Relaxed crystal structures

MgMoO4 (C2/m), relaxed in HSE06:
{"group": "C2/m", "cell": {"a": 10.299, "b": 9.31, "c": 7.026, "beta": 106.65}, "sites": [["Mg", "4g", 0, 0.1799, 0], ["Mg", "4i", 0.2013, 0, 0.3588], ["Mo", "4h", 0, 0.2513, 0.5], ["Mo", "4i", 0.2711, 0, 0.9056], ["O", "4i", 0.1417, 0, 0.0386], ["O", "4i", 0.2028, 0, 0.6484], ["O", "8j", 0.0419, 0.1535, 0.3058], ["O", "8j", 0.134, 0.3459, 0.0287], ["O", "8j", 0.1401, 0.3559, 0.6064]]}

PbMo2O5(SeO3)2 (P-1), relaxed in HSE06:
{"group": "P-1", "cell": {"a": 8.312, "b": 8.18, "c": 8.96, "alpha": 83.46, "beta": 66.52, "gamma": 67.89}, "sites": [["Pb", "2i", 0.0715, 0.2261, 0.4754], ["Mo", "2i", 0.21, 0.9747, 0.0499], ["Mo", "2i", 0.2119, 0.3788, 0.8102], ["Se", "2i", 0.2384, 0.5575, 0.1461], ["Se", "2i", 0.2409, 0.7784, 0.6951], ["O", "2i", 0.092, 0.5243, 0.0689], ["O", "2i", 0.0946, 0.91, 0.8706], ["O", "2i", 0.124, 0.7811, 0.1875], ["O", "2i", 0.1291, 0.6316, 0.7265], ["O", "2i", 0.161, 0.4949, 0.3363], ["O", "2i", 0.1655, 0.8947, 0.5563], ["O", "2i", 0.2098, 0.1778, 0.93], ["O", "2i", 0.2485, 0.0359, 0.2032], ["O", "2i", 0.2565, 0.2899, 0.6292], ["O", "2i", 0.4153, 0.8218, 0.9325], ["O", "2i", 0.415, 0.3949, 0.7929]]}

SrMo2O5(SeO3)2 (P-1), relaxed in HSE06:
{"group": "P-1", "cell": {"a": 8.337, "b": 8.128, "c": 8.885, "alpha": 83.38, "beta": 66.54, "gamma": 68.26}, "sites": [["Sr", "2i", 0.0666, 0.2276, 0.4774], ["Mo", "2i", 0.2077, 0.9757, 0.052], ["Mo", "2i", 0.2093, 0.3811, 0.8083], ["Se", "2i", 0.2397, 0.555, 0.1457], ["Se", "2i", 0.242, 0.7815, 0.6928], ["O", "2i", 0.0942, 0.5239, 0.0656], ["O", "2i", 0.0964, 0.9096, 0.8717], ["O", "2i", 0.1251, 0.7792, 0.191], ["O", "2i", 0.1298, 0.634, 0.7214], ["O", "2i", 0.163, 0.4876, 0.3348], ["O", "2i", 0.1671, 0.9023, 0.5553], ["O", "2i", 0.2083, 0.1791, 0.9297], ["O", "2i", 0.2385, 0.0427, 0.209], ["O", "2i", 0.2459, 0.2917, 0.6283], ["O", "2i", 0.4148, 0.8254, 0.9363], ["O", "2i", 0.4145, 0.3947, 0.7861]]}

CaMoO4 (C2/m), relaxed in HSE06:
{"group": "C2/m", "cell": {"a": 10.994, "b": 10.113, "c": 7.473, "beta": 102.99}, "sites": [["Ca", "4g", 0, 0.1887, 0], ["Ca", "4i", 0.2114, 0, 0.3682], ["Mo", "4h", 0, 0.2522, 0.5], ["Mo", "4i", 0.2705, 0, 0.9049], ["O", "4i", 0.1466, 0, 0.0315], ["O", "4i", 0.207, 0, 0.6702], ["O", "8j", 0.0447, 0.1573, 0.3239], ["O", "8j", 0.1409, 0.3584, 0.038], ["O", "8j", 0.1259, 0.3499, 0.601]]}

LiTl3Mo2O8 (P63mc), relaxed in HSE06:
{"group": "P6_3mc", "cell": {"a": 6.057, "c": 16.104}, "sites": [["Li", "2b", "1/3", "2/3", 0], ["Tl", "2a", 0, 0, 0.1052], ["Tl", "2a", 0, 0, 0.358], ["Tl", "2b", "1/3", "2/3", 0.2005], ["Mo", "2b", "1/3", "2/3", 0.5039], ["Mo", "2b", "1/3", "2/3", 0.7761], ["O", "2b", "1/3", "2/3", 0.396], ["O", "2b", "1/3", "2/3", 0.8832], ["O", "6c", 0.1739, 0.8261, 0.7408], ["O", "6c", 0.4916, 0.5084, 0.5417]]}
